Relaxed structures from a DFT study of these cases:
- the reaction HfCl4 → HfCl3* + Cl* at a full inhibitor layer of (dimethylamino)trimethylsilane (bound by SiMe3(NMe2) + H* → SiC3H9* + C2H7N; 2.5 per nm²), less one molecule per cell, on amorphous HfO2 with 6.7 OH per nm²
- HfCl4 adsorbed on a full inhibitor layer of (dimethylamino)trimethylsilane (bound by SiMe3(NMe2) + H* → SiC3H9* + C2H7N; 2.5 per nm²), less one molecule per cell, on amorphous HfO2 with 6.7 OH per nm²
- the reaction O-H* + HfCl4 → O-HfCl3* + HCl at a full inhibitor layer of (dimethylamino)trimethylsilane (bound by SiMe3(NMe2) + H* → SiC3H9* + C2H7N; 2.5 per nm²), less one molecule per cell, on amorphous HfO2 with 6.7 OH per nm²
- the reaction O-[C3H9Si]* + HfCl4 → O-HfCl3* + [C3H9Si]Cl at a full inhibitor layer of (dimethylamino)trimethylsilane (bound by SiMe3(NMe2) + H* → SiC3H9* + C2H7N; 2.5 per nm²), less one molecule per cell, on amorphous HfO2 with 6.7 OH per nm²
- the reaction HfCl4 → HfCl3* + Cl* at a full inhibitor layer of (dimethylamino)trimethylsilane (bound by SiMe3(NMe2) + H* → SiC3H9* + C2H7N; 2.5 per nm²) on amorphous HfO2 with 6.7 OH per nm²
- HfCl4 adsorbed on a full inhibitor layer of (dimethylamino)trimethylsilane (bound by SiMe3(NMe2) + H* → SiC3H9* + C2H7N; 2.5 per nm²) on amorphous HfO2 with 6.7 OH per nm²
- the reaction O-H* + HfCl4 → O-HfCl3* + HCl at a full inhibitor layer of (dimethylamino)trimethylsilane (bound by SiMe3(NMe2) + H* → SiC3H9* + C2H7N; 2.5 per nm²) on amorphous HfO2 with 6.7 OH per nm²
- the reaction O-[C3H9Si]* + HfCl4 → O-HfCl3* + [C3H9Si]Cl at a full inhibitor layer of (dimethylamino)trimethylsilane (bound by SiMe3(NMe2) + H* → SiC3H9* + C2H7N; 2.5 per nm²) on amorphous HfO2 with 6.7 OH per nm²

They can include metastable forms and reference structures, such as a clean host or a free molecule. Learned potentials proposed many of the starting structures, and made any amorphous part.

A slab (C9Cl4H38Hf29O63Si3), relaxed in r2SCAN+rVV10 with the first 49 atoms held:
146
Lattice="11.0452 0 0 -0.3012 10.8186 0 0 0 32.5" pbc="T T F"
H 3.936 6.808 6
O 4.147 7.473 6.655
H 0.503 1.544 7.021
H 2.618 3.776 7.005
O 1.034 0.885 7.479
O 1.971 3.436 7.627
H 6.892 8.544 7.691
O 1.544 9.102 7.869
O 9.528 8.735 8.066
Hf 3.057 7.979 8.209
H 4.377 10.627 8.22
O 2.018 6.307 8.3
O 4.565 9.685 8.312
O 6.901 8.257 8.61
Hf -0.088 9.996 8.559
O 10.165 4.413 8.75
Hf 2.333 1.742 8.914
O 4.261 1.958 8.916
Hf 1.026 4.792 8.981
H 6.879 6.044 8.958
O 9.872 0.572 9.287
O 6.962 5.309 9.578
O 7.571 2.533 9.751
Hf 8.725 8.243 9.782
O 1.72 0.124 9.932
Hf 5.617 9.168 10.042
O 1.548 3.061 10.13
Hf 8.717 4.309 10.109
O 3.958 7.954 10.117
Hf 5.618 2.347 10.356
O 9.403 6.454 10.389
O 10.53 9.066 10.431
O 5.564 0.263 10.567
Hf 8.797 1.012 10.78
O 7.66 9.826 10.836
O 0.983 5.385 10.872
O 5.046 4.194 10.951
O 6.887 7.56 10.973
O 9.74 2.813 11.216
Hf 6.206 5.764 11.69
O 1.466 8.172 11.661
Hf 0.733 10.249 11.7
Hf -0.152 6.857 11.828
Hf 0.517 3.438 11.92
O 7.726 4.499 11.956
O 4.279 2.079 12.061
O 6.846 1.814 12.203
Hf 3.387 7.977 12.179
O 5.192 9.052 12.168
O 9.978 0.164 12.255
O 0.997 1.486 12.346
O 4.163 6.126 12.354
Hf 5.197 0.321 12.649
O 10.28 5.051 12.587
O 2.788 10.239 12.585
Hf 4.035 3.948 12.814
O 9.397 8.103 12.798
Hf 7.361 8.688 12.756
O 2.062 4.036 13.189
O 6.729 6.886 13.475
O 6.715 10.463 13.499
Hf 7.47 3.151 13.59
O 5.795 4.323 13.595
O 0.459 9.871 13.775
O 0.381 6.883 13.934
Hf 10.757 1.052 13.987
O -0.084 3.138 14.161
O 2.873 8.133 14.155
O 8.833 1.728 14.324
O 4.525 0.024 14.572
Hf 10.207 5.132 14.567
Hf 10.076 8.597 14.738
Hf 2.311 10.117 14.734
O 3.831 2.801 14.819
O 6.454 1.89 14.888
O 8.274 4.666 14.852
O 7.921 8.754 14.854
H 5.699 4.886 15.02
O 1.508 1.238 15.065
Hf 1.852 3.295 15.124
Hf 7.865 0.156 15.189
O 3.27 5.299 15.211
Hf 1.929 6.758 15.305
Hf 7.425 6.643 15.397
O 9.589 10.517 15.381
O 9.46 6.821 15.577
O 0.742 4.979 15.757
O 5.826 5.33 15.921
Hf 4.846 1.5 15.957
O 0.99 8.56 16.06
O 3.28 0.231 16.654
O 6.599 0.322 16.856
Cl 3.836 8.233 16.89
Hf 4.144 4.921 17.031
O 6.88 7.468 17.081
H 2.536 0.49 17.216
O 2.549 3.498 17.212
H -0.03 1.95 17.331
O 5.127 3.057 17.405
O 2.126 6.276 17.469
H 1.403 5.644 17.599
H 6.118 7.225 17.615
H 6.038 3.182 17.702
H 10.534 3.578 17.888
H 9.103 10.341 17.869
H 8.108 8.879 18.034
Hf 1.538 8.302 18.111
C 0.022 2.661 18.161
H 7.575 4.487 18.203
C 8.3 9.871 18.443
Si 7.079 0.095 18.461
H 8.193 2.321 18.465
Cl 10.568 7.178 18.639
Cl 0.593 10.44 18.558
Si 1.764 3.112 18.662
O 4.9 5.696 18.655
H 8.18 6.015 18.801
H 3.179 1.039 19.006
H 10.535 2.204 18.998
C 7.666 5.102 19.103
H 5.047 9.257 19.112
C 7.558 1.759 19.154
H 4.815 0.086 19.414
H 6.705 2.379 19.432
C 5.375 10.237 19.449
H 8.691 9.752 19.457
C 2.816 1.885 19.578
H 0.868 5.252 19.676
H 8.31 4.568 19.805
C 1.672 4.54 19.857
H 2.605 5.101 19.94
Si 6.023 5.584 19.87
H 3.681 2.436 19.956
H 8.142 1.615 20.069
H 6.746 7.937 20.066
Cl 2.637 8.164 20.209
H 2.277 1.483 20.438
H 5.667 10.15 20.499
C 6.288 7.206 20.733
H 5.333 3.332 20.754
H 1.484 4.09 20.838
C 5.437 4.346 21.14
H 5.363 7.627 21.129
H 4.471 4.647 21.555
H 6.979 7.05 21.567
H 6.151 4.305 21.968

A slab (C9Cl4H38Hf29O63Si3), relaxed in r2SCAN+rVV10 with the first 49 atoms held:
146
Lattice="11.0452 0 0 -0.3012 10.8186 0 0 0 32.5" pbc="T T F"
H 3.936 6.808 6
O 4.147 7.473 6.655
H 0.503 1.544 7.021
H 2.618 3.776 7.005
O 1.034 0.885 7.479
O 1.971 3.436 7.627
H 6.892 8.544 7.691
O 1.544 9.102 7.869
O 9.528 8.735 8.066
Hf 3.057 7.979 8.209
H 4.377 10.627 8.22
O 2.018 6.307 8.3
O 4.565 9.685 8.312
O 6.901 8.257 8.61
Hf -0.088 9.996 8.559
O 10.165 4.413 8.75
Hf 2.333 1.742 8.914
O 4.261 1.958 8.916
Hf 1.026 4.792 8.981
H 6.879 6.044 8.958
O 9.872 0.572 9.287
O 6.962 5.309 9.578
O 7.571 2.533 9.751
Hf 8.725 8.243 9.782
O 1.72 0.124 9.932
Hf 5.617 9.168 10.042
O 1.548 3.061 10.13
Hf 8.717 4.309 10.109
O 3.958 7.954 10.117
Hf 5.618 2.347 10.356
O 9.403 6.454 10.389
O 10.53 9.066 10.431
O 5.564 0.263 10.567
Hf 8.797 1.012 10.78
O 7.66 9.826 10.836
O 0.983 5.385 10.872
O 5.046 4.194 10.951
O 6.887 7.56 10.973
O 9.74 2.813 11.216
Hf 6.206 5.764 11.69
O 1.466 8.172 11.661
Hf 0.733 10.249 11.7
Hf -0.152 6.857 11.828
Hf 0.517 3.438 11.92
O 7.726 4.499 11.956
O 4.279 2.079 12.061
O 6.846 1.814 12.203
Hf 3.387 7.977 12.179
O 5.192 9.052 12.168
O 9.964 0.194 12.257
O 0.994 1.497 12.339
O 4.175 6.127 12.346
Hf 5.184 0.313 12.644
O 10.31 5.046 12.629
O 2.789 10.193 12.563
Hf 4.035 3.949 12.816
O 9.392 8.113 12.834
Hf 7.376 8.684 12.762
O 2.067 4.029 13.165
O 6.761 6.875 13.459
O 6.737 10.462 13.494
Hf 7.456 3.167 13.572
O 5.788 4.358 13.623
O 0.44 9.905 13.718
O 0.387 6.873 13.941
Hf 10.78 1.075 13.983
O -0.044 3.153 14.23
O 3.012 8.088 14.242
O 8.847 1.791 14.327
O 4.511 0.032 14.543
Hf 10.265 5.133 14.632
O 8.25 4.819 14.673
Hf 2.263 10.089 14.734
O 3.857 2.776 14.758
Hf 10.166 8.611 14.766
O 6.459 1.894 14.894
H 5.645 5.105 14.941
O 1.581 1.217 15.025
O 7.843 8.699 14.96
Hf 1.899 3.334 15.12
Hf 7.861 0.209 15.164
O 3.248 5.206 15.214
Hf 7.505 6.625 15.338
O 9.572 10.518 15.309
Hf 1.915 6.824 15.4
O 9.511 6.843 15.647
O 0.837 5.034 15.807
O 1 8.663 15.845
Hf 4.818 1.483 15.925
O 5.781 5.557 15.858
O 3.109 10.783 16.655
O 6.537 0.284 16.793
H 10.819 2.116 17
Hf 4.189 4.909 16.986
O 2.669 3.327 17.208
O 2.951 6.644 17.234
H 0.657 0.621 17.321
O 5.271 3.073 17.323
Cl 9.266 4.137 17.361
H 2.539 10.813 17.428
H 6.196 3.181 17.579
O 7.42 6.717 17.58
H 8.587 9.136 17.612
H 9.299 0.034 17.654
C 0.375 1.587 17.74
H 5.24 8.583 17.837
H 6.527 6.493 17.958
H 2.901 7.158 18.044
C 8.431 10.067 18.16
Si 6.642 10.552 18.321
Si 1.807 2.554 18.439
Cl -0.026 7.048 18.417
H 10.757 1.411 18.594
O 5.066 5.708 18.658
C 5.454 9.181 18.727
Hf 8.904 6.113 18.825
H 3.876 1.192 19.034
H 0.73 4.658 19.105
H 4.505 9.595 19.079
H 8.886 9.941 19.141
H 2.376 0.303 19.338
H 7.575 1.915 19.3
C 2.847 1.291 19.381
C 6.859 1.126 19.549
H 5.852 8.523 19.499
H 5.874 1.584 19.637
C 1.147 3.802 19.636
H 2.155 6.311 19.774
H 4.136 3.312 20.051
H 0.338 3.347 20.214
H 3.136 7.737 20.155
H 1.896 4.161 20.339
Si 4.598 5.754 20.259
H 2.896 1.558 20.439
C 2.973 6.679 20.39
H 7.133 0.751 20.54
Cl 8.473 4.465 20.475
Cl 8.507 7.77 20.486
C 4.519 3.976 20.823
H 5.537 3.648 21.051
H 2.621 6.65 21.425
H 5.774 7.672 21.419
C 5.669 6.594 21.525
H 6.658 6.158 21.641
H 3.915 3.84 21.723
H 5.124 6.417 22.461

A slab (C9H38Hf28O63Si3), relaxed in r2SCAN+rVV10 with the first 49 atoms held:
141
Lattice="11.0452 0 0 -0.3012 10.8186 0 0 0 30" pbc="T T F"
H 3.936 6.808 6
O 4.147 7.473 6.655
H 0.503 1.544 7.021
H 2.618 3.776 7.005
O 1.034 0.885 7.479
O 1.971 3.436 7.627
H 6.892 8.544 7.691
O 1.544 9.102 7.87
O 9.528 8.735 8.066
Hf 3.057 7.979 8.209
H 4.377 10.627 8.22
O 2.018 6.307 8.3
O 4.565 9.685 8.312
O 6.901 8.257 8.61
Hf -0.088 9.996 8.559
O 10.165 4.413 8.75
Hf 2.333 1.742 8.914
O 4.261 1.958 8.916
Hf 1.026 4.792 8.981
H 6.879 6.044 8.958
O 9.872 0.572 9.287
O 6.962 5.309 9.578
O 7.571 2.533 9.751
Hf 8.725 8.243 9.782
O 1.72 0.124 9.932
Hf 5.617 9.168 10.042
O 1.548 3.061 10.13
Hf 8.717 4.309 10.109
O 3.958 7.954 10.117
Hf 5.618 2.347 10.356
O 9.403 6.454 10.389
O 10.53 9.066 10.431
O 5.564 0.263 10.567
Hf 8.797 1.012 10.78
O 7.66 9.826 10.836
O 0.983 5.385 10.872
O 5.046 4.194 10.951
O 6.887 7.56 10.973
O 9.74 2.813 11.216
Hf 6.206 5.764 11.69
O 1.466 8.172 11.661
Hf 0.733 10.249 11.7
Hf -0.152 6.857 11.828
Hf 0.517 3.438 11.92
O 7.726 4.499 11.956
O 4.279 2.079 12.061
O 6.846 1.814 12.203
Hf 3.387 7.977 12.179
O 5.192 9.052 12.168
O 9.966 0.183 12.261
O 0.998 1.494 12.35
O 4.174 6.123 12.347
Hf 5.182 0.306 12.646
O 10.281 5.044 12.592
O 2.785 10.195 12.572
Hf 4.039 3.955 12.809
O 9.4 8.105 12.804
Hf 7.376 8.68 12.759
O 2.069 4.012 13.151
O 6.74 6.882 13.476
O 6.72 10.458 13.485
Hf 7.479 3.152 13.581
O 5.802 4.316 13.601
O 0.439 9.91 13.73
O 0.386 6.876 13.915
Hf 10.779 1.069 13.99
O -0.065 3.16 14.197
O 2.994 8.101 14.243
O 8.85 1.75 14.316
O 4.506 -0.001 14.559
Hf 10.232 5.156 14.576
O 3.853 2.788 14.838
O 8.288 4.701 14.843
Hf 10.138 8.61 14.754
Hf 2.25 10.079 14.754
O 6.468 1.873 14.905
O 7.916 8.75 14.884
H 5.729 4.903 14.96
O 1.547 1.232 15.074
Hf 1.862 3.344 15.103
Hf 7.888 0.16 15.158
O 3.2 5.223 15.152
Hf 7.459 6.661 15.398
Hf 1.893 6.821 15.375
O 9.604 10.531 15.383
O 9.494 6.839 15.614
O 0.749 5.035 15.815
Hf 4.839 1.455 15.922
O 5.829 5.343 15.879
O 0.981 8.64 15.867
O 3.081 10.815 16.686
O 6.672 0.266 16.851
Hf 4.158 4.859 16.928
H 10.395 2.971 17.213
O 2.522 3.446 17.165
O 2.907 6.609 17.216
O 6.905 7.382 17.157
H 0.138 1.38 17.265
H 2.74 0.157 17.382
O 5.1 2.953 17.419
H 6.326 6.871 17.733
C -0.051 2.296 17.833
H 5.96 3.062 17.836
H 2.933 7.128 18.023
H 8.355 8.907 18.001
H 9.219 10.465 18.019
Si 6.779 10.755 18.434
Si 1.525 3.091 18.451
C 8.422 9.882 18.489
H 5.244 8.862 18.591
H 10.382 2.026 18.7
H 0.621 5.366 18.69
O 4.864 5.514 18.677
H 7.836 2.296 18.789
C 5.399 9.766 19.184
H 4.468 10.339 19.185
H 2.288 0.845 19.262
C 7.246 1.566 19.354
C 1.129 4.665 19.357
H 8.713 9.716 19.532
C 2.413 1.885 19.576
H 6.269 2 19.581
H 3.484 2.1 19.612
H 2.038 5.147 19.722
H 7.037 7.407 19.865
H 0.483 4.475 20.218
H 7.581 5.761 20.157
H 3.737 7.958 20.21
H 5.62 9.476 20.214
H 7.757 1.414 20.309
Si 5.114 5.858 20.258
C 6.851 6.515 20.467
H 2.024 1.949 20.596
C 3.849 7.101 20.876
H 5.643 3.545 21.033
H 2.866 6.643 21.013
H 3.918 3.892 21.205
C 4.92 4.318 21.302
H 7.053 6.762 21.513
H 4.156 7.494 21.85
H 5.073 4.556 22.359

A slab (C9H38Hf28O63Si3), relaxed in r2SCAN+rVV10 with the first 49 atoms held:
141
Lattice="11.0452 0 0 -0.3012 10.8186 0 0 0 30" pbc="T T F"
H 3.936 6.808 6
O 4.147 7.473 6.655
H 0.503 1.544 7.021
H 2.618 3.776 7.005
O 1.034 0.885 7.479
O 1.971 3.436 7.627
H 6.892 8.544 7.691
O 1.544 9.102 7.87
O 9.528 8.735 8.066
Hf 3.057 7.979 8.209
H 4.377 10.627 8.22
O 2.018 6.307 8.3
O 4.565 9.685 8.312
O 6.901 8.257 8.61
Hf -0.088 9.996 8.559
O 10.165 4.413 8.75
Hf 2.333 1.742 8.914
O 4.261 1.958 8.916
Hf 1.026 4.792 8.981
H 6.879 6.044 8.958
O 9.872 0.572 9.287
O 6.962 5.309 9.578
O 7.571 2.533 9.751
Hf 8.725 8.243 9.782
O 1.72 0.124 9.932
Hf 5.617 9.168 10.042
O 1.548 3.061 10.13
Hf 8.717 4.309 10.109
O 3.958 7.954 10.117
Hf 5.618 2.347 10.356
O 9.403 6.454 10.389
O 10.53 9.066 10.431
O 5.564 0.263 10.567
Hf 8.797 1.012 10.78
O 7.66 9.826 10.836
O 0.983 5.385 10.872
O 5.046 4.194 10.951
O 6.887 7.56 10.973
O 9.74 2.813 11.216
Hf 6.206 5.764 11.69
O 1.466 8.172 11.661
Hf 0.733 10.249 11.7
Hf -0.152 6.857 11.828
Hf 0.517 3.438 11.92
O 7.726 4.499 11.956
O 4.279 2.079 12.061
O 6.846 1.814 12.203
Hf 3.387 7.977 12.179
O 5.192 9.052 12.168
O 9.961 0.181 12.264
O 0.993 1.492 12.349
O 4.172 6.122 12.345
Hf 5.175 0.304 12.643
O 10.288 5.045 12.597
O 2.785 10.195 12.567
Hf 4.037 3.957 12.811
O 9.404 8.103 12.798
Hf 7.379 8.695 12.753
O 2.068 4.003 13.154
O 6.738 6.892 13.468
O 6.707 10.463 13.494
Hf 7.49 3.145 13.582
O 5.809 4.311 13.587
O 0.44 9.914 13.733
O 0.383 6.883 13.922
Hf 10.778 1.069 13.994
O -0.067 3.161 14.206
O 2.995 8.108 14.244
O 8.85 1.739 14.311
O 4.497 0.022 14.555
Hf 10.236 5.16 14.582
O 8.294 4.695 14.828
Hf 10.137 8.611 14.752
Hf 2.249 10.082 14.759
O 6.483 1.886 14.939
O 3.863 2.801 14.853
H 5.763 4.863 14.928
O 7.934 8.764 14.86
O 1.545 1.241 15.081
Hf 1.861 3.344 15.11
O 3.215 5.235 15.132
Hf 7.89 0.149 15.169
Hf 7.443 6.663 15.373
Hf 1.899 6.828 15.382
O 9.611 10.533 15.398
O 9.48 6.842 15.624
O 0.761 5.044 15.816
Hf 4.844 1.455 15.932
O 5.86 5.3 15.854
O 0.988 8.645 15.87
O 3.375 0.001 16.683
O 6.652 0.216 16.848
Hf 4.18 4.862 16.895
O 6.753 7.485 17.027
O 2.54 3.454 17.168
O 2.922 6.594 17.215
H -0.012 1.637 17.264
H 2.739 0.153 17.388
O 5.106 2.958 17.45
H 10.371 3.286 17.41
H 6.117 7.01 17.58
H 6.008 3.047 17.778
C 10.952 2.511 17.918
H 8.328 8.774 17.94
H 3.033 7.131 18.002
H 7.638 4.138 18.098
H 9.127 10.359 18.096
Si 6.685 10.583 18.425
Si 1.581 3.116 18.489
O 5.009 5.672 18.545
C 8.334 9.714 18.49
H 8.239 5.706 18.592
H 5.081 8.696 18.6
H 10.379 2.199 18.798
H 0.914 5.445 18.926
H 4.319 10.253 18.94
H 7.949 1.98 18.992
C 7.726 4.81 18.958
C 5.22 9.655 19.098
H 1.995 0.763 19.236
H 3.474 1.735 19.334
C 7.206 1.316 19.442
C 2.392 1.75 19.488
C 1.408 4.663 19.508
H 8.59 9.498 19.532
H 6.281 1.877 19.579
H 8.382 4.328 19.687
Si 6.097 5.348 19.731
H 2.381 5.044 19.832
H 6.95 7.641 20.124
H 5.324 9.483 20.171
H 7.571 1.056 20.44
H 4.862 3.267 20.352
H 0.812 4.473 20.405
H 2.216 1.891 20.557
C 6.489 6.867 20.739
C 5.348 4.083 20.889
H 5.596 7.287 21.208
H 4.583 4.568 21.503
H 7.193 6.609 21.536
H 6.088 3.649 21.565

A slab (C9Cl4H38Hf29O63Si3), relaxed in r2SCAN+rVV10 with the first 49 atoms held:
146
Lattice="11.0452 0 0 -0.3012 10.8186 0 0 0 32.5" pbc="T T F"
H 3.936 6.808 6
O 4.147 7.473 6.655
H 0.503 1.544 7.021
H 2.618 3.776 7.005
O 1.034 0.885 7.479
O 1.971 3.436 7.627
H 6.892 8.544 7.691
O 1.544 9.102 7.869
O 9.528 8.735 8.066
Hf 3.057 7.979 8.209
H 4.377 10.627 8.22
O 2.018 6.307 8.3
O 4.565 9.685 8.312
O 6.901 8.257 8.61
Hf -0.088 9.996 8.559
O 10.165 4.413 8.75
Hf 2.333 1.742 8.914
O 4.261 1.958 8.916
Hf 1.026 4.792 8.981
H 6.879 6.044 8.958
O 9.872 0.572 9.287
O 6.962 5.309 9.578
O 7.571 2.533 9.751
Hf 8.725 8.243 9.782
O 1.72 0.124 9.932
Hf 5.617 9.168 10.042
O 1.548 3.061 10.13
Hf 8.717 4.309 10.109
O 3.958 7.954 10.117
Hf 5.618 2.347 10.356
O 9.403 6.454 10.389
O 10.53 9.066 10.431
O 5.564 0.263 10.567
Hf 8.797 1.012 10.78
O 7.66 9.826 10.836
O 0.983 5.385 10.872
O 5.046 4.194 10.951
O 6.887 7.56 10.973
O 9.74 2.813 11.216
Hf 6.206 5.764 11.69
O 1.466 8.172 11.661
Hf 0.733 10.249 11.7
Hf -0.152 6.857 11.828
Hf 0.517 3.438 11.92
O 7.726 4.499 11.956
O 4.279 2.079 12.061
O 6.846 1.814 12.203
Hf 3.387 7.977 12.179
O 5.192 9.052 12.168
O 9.981 0.185 12.269
O 4.163 6.122 12.336
O 1.007 1.487 12.37
O 10.293 5.05 12.605
O 2.785 10.217 12.563
Hf 5.205 0.336 12.656
Hf 4.029 3.955 12.826
O 9.361 8.121 12.775
Hf 7.311 8.674 12.764
O 2.049 4.033 13.164
O 6.731 6.871 13.464
O 6.705 10.463 13.524
Hf 7.463 3.173 13.586
O 5.797 4.33 13.602
O 0.444 9.86 13.764
O 0.366 6.934 13.927
Hf 10.778 1.062 14.013
O -0.058 3.137 14.214
O 2.992 8.096 14.172
O 8.836 1.745 14.338
O 4.501 0.049 14.579
Hf 10.236 5.139 14.585
Hf 10.022 8.591 14.664
Hf 2.304 10.105 14.668
O 3.825 2.736 14.755
O 6.431 1.895 14.864
O 8.287 4.682 14.87
O 7.889 8.73 14.882
H 5.588 5.053 14.986
O 1.56 1.205 15.11
Hf 1.893 3.332 15.133
O 3.265 5.195 15.122
Hf 7.868 0.184 15.2
Hf 1.974 6.711 15.294
Hf 7.471 6.628 15.43
O 9.581 10.506 15.369
O 9.507 6.836 15.543
O 0.777 5.027 15.775
Hf 4.856 1.53 15.947
O 5.737 5.507 15.871
O 1.366 8.681 16.037
O 3.29 0.002 16.826
O 6.671 0.471 16.891
Cl 4.842 8.671 16.897
H 2.489 0.462 17.135
Hf 4.132 5.081 17.075
O 2.608 3.56 17.176
O 2.735 6.723 17.205
H 0.095 1.902 17.32
O 5.149 3.13 17.311
O 7.349 7.056 17.321
H 6.056 3.261 17.615
Hf 2.566 8.702 17.732
H 10.52 3.522 17.759
H 6.528 7.004 17.821
H 9.121 10.317 17.951
C 0.072 2.671 18.099
H 7.994 8.954 18.117
H 8.311 2.522 18.261
Cl 10.504 7.285 18.441
Si 7.161 0.315 18.501
C 8.265 9.936 18.517
Si 1.767 3.255 18.612
Cl 0.738 10.25 18.618
H 7.883 4.728 18.697
O 5.056 5.625 18.718
H -0.236 8.55 18.687
C 7.744 1.999 19.035
H 10.607 2.222 18.953
H 3.051 1.144 19.094
H 1.111 5.6 19.165
H 6.909 2.631 19.343
H 4.943 0.574 19.541
H 5.087 9.681 19.527
H 8.618 9.79 19.542
C 2.763 2.052 19.614
C 1.676 4.796 19.627
H 8.357 6.109 19.648
C 5.471 10.69 19.64
C 7.766 5.194 19.675
H 8.398 1.921 19.908
H 3.67 2.564 19.944
H 2.668 5.188 19.869
Cl 2.845 8.174 20.026
Si 5.991 5.629 20.093
H 6.46 8.047 20.177
H 8.2 4.528 20.425
H 2.212 1.742 20.504
H 1.193 4.555 20.581
H 5.836 10.786 20.668
C 6.086 7.308 20.889
H 5.364 3.37 20.973
C 5.289 4.404 21.317
H 5.146 7.67 21.3
H 4.241 4.608 21.551
H 6.82 7.248 21.699
H 5.852 4.472 22.252

A slab (C9Cl3H37Hf29O63Si3), relaxed in r2SCAN+rVV10 with the first 49 atoms held:
144
Lattice="11.0452 0 0 -0.3012 10.8186 0 0 0 32.5" pbc="T T F"
H 3.936 6.808 6
O 4.147 7.473 6.655
H 0.503 1.544 7.021
H 2.618 3.776 7.005
O 1.034 0.885 7.479
O 1.971 3.436 7.627
H 6.892 8.544 7.691
O 1.544 9.102 7.869
O 9.528 8.735 8.066
Hf 3.057 7.979 8.209
H 4.377 10.627 8.22
O 2.018 6.307 8.3
O 4.565 9.685 8.312
O 6.901 8.257 8.61
Hf -0.088 9.996 8.559
O 10.165 4.413 8.75
Hf 2.333 1.742 8.914
O 4.261 1.958 8.916
Hf 1.026 4.792 8.981
H 6.879 6.044 8.958
O 9.872 0.572 9.287
O 6.962 5.309 9.578
O 7.571 2.533 9.751
Hf 8.725 8.243 9.782
O 1.72 0.124 9.932
Hf 5.617 9.168 10.042
O 1.548 3.061 10.13
Hf 8.717 4.309 10.109
O 3.958 7.954 10.117
Hf 5.618 2.347 10.356
O 9.403 6.454 10.389
O 10.53 9.066 10.431
O 5.564 0.263 10.567
Hf 8.797 1.012 10.78
O 7.66 9.826 10.836
O 0.983 5.385 10.872
O 5.046 4.194 10.951
O 6.887 7.56 10.973
O 9.74 2.813 11.216
Hf 6.206 5.764 11.69
O 1.466 8.172 11.661
Hf 0.733 10.249 11.7
Hf -0.152 6.857 11.828
Hf 0.517 3.438 11.92
O 7.726 4.499 11.956
O 4.279 2.079 12.061
O 6.846 1.814 12.203
Hf 3.387 7.977 12.179
O 5.192 9.052 12.168
O 9.976 0.182 12.271
O 4.163 6.119 12.334
O 1.002 1.484 12.365
O 10.291 5.049 12.601
O 2.784 10.217 12.565
Hf 5.199 0.333 12.658
Hf 4.033 3.959 12.826
O 9.36 8.113 12.784
Hf 7.311 8.672 12.767
O 2.052 4.03 13.161
O 6.732 6.869 13.469
O 6.703 10.461 13.527
Hf 7.462 3.171 13.586
O 5.798 4.328 13.605
O 0.441 9.854 13.762
O 0.361 6.932 13.922
Hf 10.773 1.059 14.008
O -0.061 3.136 14.204
O 3.002 8.093 14.165
O 8.834 1.745 14.341
O 4.494 0.042 14.588
Hf 10.237 5.146 14.579
Hf 10.026 8.589 14.672
Hf 2.295 10.097 14.677
O 3.825 2.731 14.775
O 6.427 1.895 14.869
O 8.29 4.691 14.869
O 7.892 8.725 14.885
H 5.595 5.05 15.001
O 1.567 1.193 15.087
Hf 1.889 3.32 15.123
O 3.279 5.187 15.111
Hf 7.87 0.182 15.203
Hf 1.983 6.705 15.271
Hf 7.476 6.626 15.439
O 9.581 10.504 15.372
O 9.526 6.842 15.589
O 0.781 5.026 15.754
O 5.746 5.495 15.889
Hf 4.856 1.514 15.951
O 1.36 8.648 16.02
O 6.674 0.469 16.894
Cl 4.839 8.657 16.868
O 2.958 10.8 16.851
Hf 4.114 5.066 17.07
H 2.466 0.437 17.181
H 0.228 1.515 17.192
H 10.378 3.061 17.158
O 2.537 3.582 17.178
O 2.702 6.697 17.197
O 5.089 3.104 17.344
O 7.36 7.063 17.331
H 5.974 3.223 17.711
Hf 2.556 8.679 17.743
C -0.021 2.414 17.761
H 6.523 7.032 17.806
H 9.054 10.292 18.08
H 7.916 8.942 18.209
H 8.217 2.543 18.28
H 0.367 5.554 18.446
Si 7.093 0.322 18.524
Si 1.455 3.331 18.451
H 10.431 2.072 18.613
C 8.175 9.922 18.619
Cl 0.669 9.962 18.637
H 7.87 4.708 18.71
O 5.038 5.631 18.702
C 7.687 2.004 19.068
C 0.89 4.939 19.181
H 4.79 0.655 19.333
H 2.622 1.332 19.38
H 6.864 2.628 19.422
H 4.927 9.764 19.5
H 1.709 5.533 19.594
H 8.342 6.137 19.591
C 5.302 10.781 19.57
C 2.344 2.325 19.734
C 7.754 5.221 19.663
H 8.5 9.779 19.654
H 8.378 1.918 19.911
H 0.194 4.73 19.999
Cl 2.914 8.028 20.006
H 3.248 2.844 20.06
Si 5.973 5.659 20.075
H 6.349 8.1 20.131
H 8.19 4.592 20.444
H 5.863 0.139 20.619
H 1.711 2.177 20.612
H 5.256 3.413 20.915
C 6.082 7.34 20.869
C 5.238 4.441 21.285
H 5.173 7.66 21.374
H 4.2 4.7 21.51
H 6.896 7.307 21.601
H 5.795 4.458 22.226
